Crystal record: Zn2Br3I (P-6m2)

Zn2Br3I was modelled from Mg2Br3I (P-6m2; itself a randomly generated crystal) by replacing Mg by Zn.

How was it computed?
We optimised the atoms and lattice with plane-wave LDA in VASP, keeping the symmetry. For comparison we relaxed it with the machine-learned potential PET-MAD-S 1.6.

Computing times, on virtual CPUs of a shared server
Method | k-points | One run
LDA (VASP) | 7×7×3 | 41 s on 1 CPU
PET-MAD-S 1.6 | n/a | under 1 s on 1 CPU
One run is the wall time to compute the 6-atom cell from scratch, at fixed geometry with those k-points, plus any analysis of its bands, orbitals and charges, which differs between methods.

A machine-learned potential finds that this structure, once disturbed, distorts and gains at least 245 meV per atom. The formation energy's elemental references include the Br2 molecule and the I2 molecule.

Where are the atoms?
The crystal is hexagonal (P-6m2). Its primitive cell in extended XYZ format, in Å:
6
Lattice="4.3816 0 0 -2.1908 3.7946 0 0 0 10.2871" pbc="T T T"
Zn 2.191 1.265 2.483
Zn 2.191 1.265 7.804
Br 0 2.53 2.402
Br 0 2.53 7.885
Br 2.191 1.265 0
I 2.191 1.265 5.144

Zn has 4 Br at 2.48 to 2.53 and 1 I at 2.66 Å.

What does the calculation predict?
Property | LDA | PET-MAD-S 1.6
Formation energy (eV/atom) | −0.765 | −0.741
Volume per atom (Å³) | 28.51 | 30.18
Highest TO phonon at Γ (cm⁻¹) | 186 | 182

It has no band gap in LDA.

What is known of its stability?
At 0 K, LDA finds it unstable, with imaginary vibration at the zone centre (down to 42i cm⁻¹).